Relaxed point defects in YCuSi2 (Cmcm)

Each is one defect in a periodic cell, named by the atoms that it adds and removes. Nearby atoms may have rearranged, and its site needn't be the most stable one. Unless it was free, the lattice is the bulk crystal's, which may come from another functional.

One Y vacancy (Cu18Si36Y17), relaxed in r2SCAN:
71
Lattice="-6.039 -8.4306 0 0 -16.8613 0 0 0 11.8995" pbc="T T T"
Si -4.058 -21.096 0.992
Si -1.998 -17.497 0.992
Y -3.999 -15.142 0.992
Si -1.981 -12.665 0.992
Cu -3.994 -11.357 0.992
Cu 0 -11.341 0.992
Si -4.041 -9.066 0.992
Si 0 -9.057 0.992
Y -2.04 -6.711 0.992
Si 0 -4.185 0.992
Cu -2.045 -2.927 0.992
Si -1.918 -16.226 2.948
Si -4.121 -7.795 2.948
Cu -4.041 -22.38 2.975
Y -4.033 -18.584 2.967
Cu -1.998 -13.95 2.975
Si -4.011 -12.668 2.969
Si 0 -12.688 2.961
Y -2.006 -10.153 2.967
Si 0 -7.799 2.97
Cu 0 -5.508 2.966
Si -2.028 -4.237 2.969
Y 0 -1.73 2.975
Si -2.028 -17.485 4.94
Y -4.021 -15.147 4.948
Y 0 -15.14 4.946
Cu 0 -11.339 4.946
Si -4.011 -9.055 4.94
Y -2.018 -6.716 4.948
Si -4.038 -21.056 4.954
Si -2.001 -12.625 4.954
Cu -4.02 -11.347 4.958
Si 0 -9.05 4.96
Si 0 -4.196 4.951
Cu -2.019 -2.916 4.958
Cu -4.034 -22.378 6.941
Y -4.028 -18.574 6.941
Si -2.015 -16.243 6.941
Cu -2.005 -13.947 6.941
Si -4.015 -12.662 6.941
Si 0 -12.65 6.941
Y -2.011 -10.143 6.941
Si -4.024 -7.812 6.941
Si 0 -7.793 6.941
Cu 0 -5.506 6.941
Si -2.024 -4.231 6.941
Y 0 -1.705 6.941
Si -4.038 -21.056 8.928
Si -2.028 -17.485 8.942
Y -4.021 -15.147 8.935
Y 0 -15.14 8.936
Si -2.001 -12.625 8.928
Cu -4.02 -11.347 8.925
Cu 0 -11.339 8.937
Si -4.011 -9.055 8.942
Si 0 -9.05 8.923
Y -2.018 -6.716 8.935
Si 0 -4.196 8.931
Cu -2.019 -2.916 8.925
Cu -4.041 -22.38 10.907
Y -4.033 -18.584 10.916
Si -1.918 -16.226 10.935
Cu -1.998 -13.95 10.907
Si -4.011 -12.668 10.914
Si 0 -12.688 10.921
Y -2.006 -10.153 10.916
Si -4.121 -7.795 10.935
Si 0 -7.799 10.913
Cu 0 -5.508 10.917
Si -2.028 -4.237 10.914
Y 0 -1.73 10.908

One Cu vacancy (Cu17Si36Y18), relaxed in r2SCAN:
71
Lattice="-6.039 -8.4306 0 0 -16.8613 0 0 0 11.8995" pbc="T T T"
Si -4.188 -20.986 0.992
Si -2.016 -17.498 0.992
Y 0 -15.158 0.992
Y -4.025 -15.121 0.992
Si -1.851 -12.555 0.992
Cu -3.985 -11.371 0.992
Si -4.023 -9.067 0.992
Si 0 -9.138 0.992
Y -2.014 -6.69 0.992
Si 0 -4.197 0.992
Cu -2.054 -2.94 0.992
Si 0 -12.582 2.826
Si 0 -7.805 2.948
Cu -4.043 -22.367 2.957
Y -4.041 -18.586 2.958
Si -2.014 -16.23 2.964
Cu -1.996 -13.937 2.957
Si -4.018 -12.665 2.987
Y -1.998 -10.155 2.958
Si -4.025 -7.799 2.964
Cu 0 -5.51 2.984
Si -2.021 -4.234 2.987
Y 0 -1.718 2.968
Cu 0 -11.363 4.916
Si 0 -9.058 4.944
Si -4.016 -21.071 4.953
Si -2.015 -17.483 4.951
Y -4.03 -15.154 4.953
Y 0 -15.121 4.952
Si -2.023 -12.64 4.953
Cu -4.031 -11.34 4.964
Si -4.024 -9.052 4.951
Y -2.008 -6.723 4.953
Si 0 -4.2 4.964
Cu -2.008 -2.91 4.964
Cu -4.017 -22.377 6.941
Y -4.031 -18.577 6.941
Si -2.011 -16.234 6.941
Cu -2.022 -13.946 6.941
Si -4.031 -12.658 6.941
Si 0 -12.651 6.941
Y -2.008 -10.147 6.941
Si -4.028 -7.804 6.941
Si 0 -7.817 6.941
Cu 0 -5.524 6.941
Si -2.008 -4.227 6.941
Y 0 -1.705 6.941
Si -4.016 -21.071 8.93
Si -2.015 -17.483 8.932
Y -4.03 -15.154 8.93
Y 0 -15.121 8.931
Si -2.023 -12.64 8.93
Cu -4.031 -11.34 8.919
Si -4.024 -9.052 8.932
Si 0 -9.058 8.939
Y -2.008 -6.723 8.93
Si 0 -4.2 8.919
Cu -2.008 -2.91 8.919
Cu 0 -11.363 8.966
Cu -4.043 -22.367 10.925
Y -4.041 -18.586 10.925
Si -2.014 -16.23 10.919
Cu -1.996 -13.937 10.925
Si -4.018 -12.665 10.896
Y -1.998 -10.155 10.925
Si -4.025 -7.799 10.919
Si 0 -7.805 10.935
Cu 0 -5.51 10.898
Si -2.021 -4.234 10.896
Y 0 -1.718 10.915
Si 0 -12.582 11.057

One Si vacancy (Cu18Si35Y18), relaxed in r2SCAN:
71
Lattice="-6.039 -8.4306 0 0 -16.8613 0 0 0 11.8995" pbc="T T T"
Si -4.045 -21.076 0.992
Si -1.985 -17.532 0.992
Y 0 -15.159 0.992
Y -4 -15.116 0.992
Si -1.994 -12.645 0.992
Cu -3.979 -11.383 0.992
Cu 0 -11.329 0.992
Si -4.054 -9.102 0.992
Si 0 -9.033 0.992
Y -2.039 -6.685 0.992
Cu -2.06 -2.952 0.992
Cu -4.036 -22.384 2.978
Y -4.035 -18.562 2.972
Si -2.007 -16.251 2.965
Cu -2.003 -13.953 2.978
Si -4.04 -12.661 2.954
Si 0 -12.661 2.964
Y -2.004 -10.131 2.972
Si -4.032 -7.821 2.965
Si 0 -7.749 2.955
Cu 0 -5.46 2.985
Si -1.999 -4.231 2.954
Y 0 -1.776 3.011
Si -4.028 -21.062 4.947
Si -2.011 -12.632 4.947
Cu 0 -11.337 4.949
Si 0 -9.039 4.94
Si -2.007 -17.495 4.958
Y -4.021 -15.143 4.961
Y 0 -15.145 4.959
Cu -4.012 -11.357 4.964
Si -4.032 -9.065 4.958
Y -2.018 -6.712 4.961
Si 0 -4.198 4.97
Cu -2.027 -2.926 4.964
Cu -4.022 -22.374 6.941
Y -4.029 -18.578 6.941
Si -2.012 -16.237 6.941
Cu -2.017 -13.944 6.941
Si -4.038 -12.664 6.941
Si 0 -12.658 6.941
Y -2.01 -10.147 6.941
Si -4.027 -7.806 6.941
Si 0 -7.811 6.941
Cu 0 -5.523 6.941
Si -2 -4.234 6.941
Y 0 -1.726 6.941
Si -4.028 -21.062 8.936
Si -2.007 -17.495 8.925
Y -4.021 -15.143 8.921
Y 0 -15.145 8.923
Si -2.011 -12.632 8.936
Cu -4.012 -11.357 8.919
Cu 0 -11.337 8.934
Si -4.032 -9.065 8.925
Si 0 -9.039 8.943
Y -2.018 -6.712 8.921
Si 0 -4.198 8.913
Cu -2.027 -2.926 8.919
Cu -4.036 -22.384 10.905
Y -4.035 -18.562 10.911
Si -2.007 -16.251 10.917
Cu -2.003 -13.953 10.905
Si -4.04 -12.661 10.929
Si 0 -12.661 10.919
Y -2.004 -10.131 10.911
Si -4.032 -7.821 10.917
Si 0 -7.749 10.928
Cu 0 -5.46 10.898
Si -1.999 -4.231 10.929
Y 0 -1.776 10.871
